Relaxed structures: Fm-3m Na2Te(110) on I-42d CuInSe2(110)

4 cells of Na2Te(110) on 3 of CuInSe2(110), with [001] along [1-11]; the film is strained by −1.6% and −1.9% in the plane and +1.2% along its normal. The learned potential PET-MAD placed the film on the substrate, for up to three pairs of terminations. DFT then relaxed up to 6 Å on each side of the interface, with the rest of the substrate held and the rest of the film rigid, and the same atoms of each slab alone.

The interface (33 Cu, 33 In, 64 Na, 66 Se and 32 Te atoms), relaxed in r2SCAN+rVV10:
228
Lattice="7.1032 0 0 -0.067 20.0671 0 0 0 56" pbc="T T F"
Se 2.552 0.927 7.454
Se 0.162 7.616 7.454
Se 4.876 14.305 7.454
Se 4.715 4.078 7.621
Se 2.325 10.767 7.621
Se 7.038 17.456 7.621
Cu 2.667 3.074 8.342
In 5.195 6.515 8.325
Cu 0.277 9.763 8.342
In 2.805 13.204 8.325
Cu 4.99 16.452 8.342
In 0.415 19.893 8.325
Cu 3.309 0.126 9.563
Cu 0.919 6.815 9.563
Cu 5.632 13.504 9.563
Se 1.193 4.343 9.666
Se 5.906 11.032 9.666
Se 3.516 17.721 9.666
In 5.916 3.265 9.768
In 3.526 9.954 9.768
In 1.136 16.643 9.768
Se 5.732 0.689 9.898
Se 3.342 7.378 9.898
Se 0.952 14.067 9.898
Se 2.285 0.762 11.667
Se 6.998 7.451 11.667
Se 4.608 14.14 11.667
In 2.359 3.377 11.79
Cu 4.705 6.684 11.774
In -0.031 10.066 11.79
Cu 2.314 13.372 11.774
In 4.682 16.756 11.79
Cu 7.028 20.061 11.774
Se 4.801 4.273 11.924
Se 2.411 10.962 11.924
Se 0.021 17.651 11.924
Se 5.988 0.937 13.715
Se 3.598 7.626 13.715
Se 1.207 14.315 13.715
In 3.552 0 13.838
Cu 5.908 3.345 13.838
In 1.161 6.689 13.838
Cu 3.518 10.034 13.838
In 5.875 13.378 13.838
Cu 1.128 16.723 13.838
Se 1.099 4.08 13.962
Se 5.812 10.769 13.962
Se 3.422 17.458 13.962
Se 4.65 4.08 15.76
Se 2.26 10.769 15.76
Se 6.973 17.458 15.76
In 0 0 15.884
Cu 2.357 3.345 15.884
In 4.713 6.689 15.884
Cu -0.034 10.034 15.884
In 2.323 13.378 15.884
Cu 4.68 16.723 15.884
Se 2.436 0.937 16.008
Se 0.046 7.626 16.008
Se 4.759 14.315 16.008
Se 1.241 4.282 17.806
Se 5.954 10.971 17.806
Se 3.564 17.66 17.806
Cu 3.552 0 17.93
In 5.908 3.345 17.93
Cu 1.161 6.689 17.93
In 3.518 10.034 17.93
Cu 5.875 13.378 17.93
In 1.128 16.723 17.93
Se 5.845 0.735 18.053
Se 3.455 7.424 18.053
Se 1.065 14.113 18.053
Se 2.294 0.735 19.852
Se 7.007 7.424 19.852
Se 4.617 14.113 19.852
Cu 0 0 19.975
In 2.357 3.345 19.975
Cu 4.713 6.689 19.975
In -0.034 10.034 19.975
Cu 2.323 13.378 19.975
In 4.68 16.723 19.975
Se 4.793 4.282 20.099
Se 2.403 10.971 20.099
Se 0.012 17.66 20.099
Se 5.988 0.937 21.897
Se 3.598 7.626 21.897
Se 1.207 14.315 21.897
In 3.552 0 22.021
Cu 5.908 3.345 22.021
In 1.161 6.689 22.021
Cu 3.518 10.034 22.021
In 5.875 13.378 22.021
Cu 1.128 16.723 22.021
Se 1.099 4.08 22.145
Se 5.812 10.769 22.145
Se 3.422 17.458 22.145
Se 2.206 10.832 23.839
Se 4.655 4.054 23.932
Se 6.947 17.448 23.94
Cu 4.674 16.673 24.034
In -0.052 20.053 24.037
Se 2.4 1.027 24.107
In 4.628 6.641 24.082
Cu 7.044 10.009 24.137
In 2.307 13.45 24.141
Cu 2.313 3.468 24.163
Se -0.022 7.571 24.218
Se 4.795 14.3 24.204
In 3.626 10.008 25.865
Se 5.889 11.227 25.902
Se 3.462 17.612 25.874
Cu 3.447 19.986 25.888
Se 5.775 0.792 26.136
In 6.016 3.408 26.063
Se 1.314 4.394 26.169
Se 3.33 7.441 26.197
Cu 5.988 13.706 26.196
In 0.998 16.77 26.189
Cu 0.945 6.861 26.439
Se 1.229 14.165 26.445
In 0.388 9.486 26.929
Cu 0.257 19.861 27.44
Se 2.476 0.533 27.92
Se 2.34 10.879 27.916
In 2.597 3.074 28.099
Se 4.855 4.383 28.149
In 4.412 16.782 28.139
Se 4.915 14.249 28.239
Cu 4.345 6.867 28.329
Cu 2.693 13.284 28.302
Se 6.882 17.719 28.34
Se 6.665 7.555 28.365
Na 0.522 15.127 30.015
Na 4.374 0.337 30.221
Na 0.708 5.543 30.241
Na 4.33 10.299 30.231
Na 0.966 9.868 30.425
Na 0.958 20.044 30.406
Te 3.018 7.562 30.476
Te 2.982 17.572 30.471
Te 2.3 12.694 30.829
Te 2.29 2.876 30.897
Na 4.394 5.009 30.874
Na 4.231 14.876 30.926
Te 6.263 0.059 32.965
Te 6.243 10.075 33.027
Na 0.961 17.558 33.048
Na 1.055 7.59 33.066
Na 4.517 7.632 33.132
Na 4.374 12.521 33.138
Na 4.513 17.629 33.148
Na 4.442 2.58 33.158
Te 6.276 5.133 33.181
Te 6.23 15.137 33.153
Na 0.751 12.612 33.295
Na 0.737 2.598 33.361
Na 0.935 0.062 35.712
Na 4.523 0.067 35.714
Te 2.722 2.573 35.713
Na 0.919 5.079 35.712
Na 4.507 5.084 35.714
Te 2.705 7.589 35.713
Na 0.902 10.096 35.712
Na 4.49 10.101 35.714
Te 2.688 12.606 35.713
Na 0.885 15.113 35.712
Na 4.473 15.117 35.714
Te 2.671 17.623 35.713
Te 6.282 0.064 38.297
Na 0.964 2.575 38.298
Na 4.479 2.571 38.296
Te 6.265 5.081 38.297
Na 0.947 7.592 38.298
Na 4.462 7.588 38.296
Te 6.248 10.098 38.297
Na 0.93 12.609 38.298
Na 4.445 12.604 38.296
Te 6.231 15.114 38.297
Na 0.913 17.626 38.298
Na 4.428 17.621 38.296
Na 0.935 0.062 40.88
Na 4.523 0.067 40.882
Te 2.722 2.573 40.881
Na 0.919 5.079 40.88
Na 4.507 5.084 40.882
Te 2.705 7.589 40.881
Na 0.902 10.096 40.88
Na 4.49 10.101 40.882
Te 2.688 12.606 40.881
Na 0.885 15.113 40.88
Na 4.473 15.117 40.882
Te 2.671 17.623 40.881
Te 6.282 0.064 43.465
Na 0.964 2.575 43.466
Na 4.479 2.571 43.464
Te 6.265 5.081 43.465
Na 0.947 7.592 43.466
Na 4.462 7.588 43.464
Te 6.248 10.098 43.465
Na 0.93 12.609 43.466
Na 4.445 12.604 43.464
Te 6.231 15.114 43.465
Na 0.913 17.626 43.466
Na 4.428 17.621 43.464
Na 0.906 0.062 46.047
Na 4.541 0.067 46.044
Na 0.889 5.079 46.047
Na 4.525 5.084 46.044
Na 0.872 10.096 46.047
Na 4.508 10.101 46.044
Na 0.855 15.112 46.047
Na 4.491 15.117 46.044
Te 2.717 2.574 46.1
Te 2.7 7.59 46.1
Te 2.683 12.607 46.1
Te 2.667 17.624 46.1
Na 0.789 2.582 48.521
Na 4.63 2.574 48.522
Na 0.772 7.599 48.521
Na 4.613 7.591 48.522
Na 0.756 12.615 48.521
Na 4.596 12.607 48.522
Na 0.739 17.632 48.521
Na 4.58 17.624 48.522
Te 6.272 0.069 48.599
Te 6.255 5.085 48.599
Te 6.238 10.102 48.599
Te 6.221 15.119 48.599

The strained slab of Fm-3m Na2Te(110) alone (64 Na and 32 Te atoms), relaxed in r2SCAN+rVV10:
96
Lattice="7.1032 0 0 -0.067 20.0671 0 0 0 32" pbc="T T F"
Na 1.072 0.064 7.044
Na 4.376 0.072 7.047
Te 2.717 2.576 6.962
Na 1.055 5.08 7.044
Na 4.359 5.089 7.047
Te 2.7 7.593 6.962
Na 1.038 10.097 7.044
Na 4.343 10.106 7.047
Te 2.683 12.61 6.962
Na 1.022 15.114 7.044
Na 4.326 15.123 7.047
Te 2.667 17.627 6.962
Te 6.279 0.067 9.503
Na 0.985 2.577 9.529
Na 4.455 2.572 9.527
Te 6.263 5.083 9.503
Na 0.968 7.594 9.529
Na 4.438 7.589 9.527
Te 6.246 10.1 9.503
Na 0.951 12.611 9.529
Na 4.421 12.606 9.527
Te 6.229 15.117 9.503
Na 0.935 17.628 9.529
Na 4.404 17.623 9.527
Na 0.938 0.063 12.123
Na 4.526 0.068 12.125
Te 2.724 2.574 12.124
Na 0.921 5.08 12.123
Na 4.509 5.085 12.125
Te 2.708 7.59 12.124
Na 0.904 10.097 12.123
Na 4.493 10.101 12.125
Te 2.691 12.607 12.124
Na 0.888 15.114 12.123
Na 4.476 15.118 12.125
Te 2.674 17.624 12.124
Te 6.284 0.065 14.707
Na 0.966 2.576 14.709
Na 4.481 2.572 14.707
Te 6.268 5.082 14.707
Na 0.949 7.593 14.709
Na 4.465 7.588 14.707
Te 6.251 10.099 14.707
Na 0.933 12.61 14.709
Na 4.448 12.605 14.707
Te 6.234 15.115 14.707
Na 0.916 17.627 14.709
Na 4.431 17.622 14.707
Na 0.938 0.063 17.291
Na 4.526 0.068 17.293
Te 2.724 2.574 17.291
Na 0.921 5.08 17.291
Na 4.509 5.085 17.293
Te 2.708 7.59 17.291
Na 0.904 10.097 17.291
Na 4.493 10.101 17.293
Te 2.691 12.607 17.291
Na 0.888 15.114 17.291
Na 4.476 15.118 17.293
Te 2.674 17.624 17.291
Te 6.284 0.065 19.875
Na 0.966 2.576 19.877
Na 4.481 2.572 19.875
Te 6.268 5.082 19.875
Na 0.949 7.593 19.877
Na 4.465 7.588 19.875
Te 6.251 10.099 19.875
Na 0.933 12.61 19.877
Na 4.448 12.605 19.875
Te 6.234 15.115 19.875
Na 0.916 17.627 19.877
Na 4.431 17.622 19.875
Na 0.908 0.063 22.457
Na 4.544 0.068 22.454
Te 2.72 2.575 22.511
Na 0.891 5.08 22.457
Na 4.527 5.085 22.454
Te 2.703 7.591 22.511
Na 0.875 10.096 22.457
Na 4.511 10.101 22.454
Te 2.686 12.608 22.511
Na 0.858 15.113 22.457
Na 4.494 15.118 22.454
Te 2.669 17.625 22.511
Na 0.792 2.583 24.932
Na 4.633 2.575 24.932
Na 0.775 7.599 24.932
Na 4.616 7.592 24.932
Na 0.758 12.616 24.932
Na 4.599 12.608 24.932
Na 0.742 17.633 24.932
Na 4.582 17.625 24.932
Te 6.274 0.069 25.01
Te 6.258 5.086 25.01
Te 6.241 10.103 25.01
Te 6.224 15.12 25.01
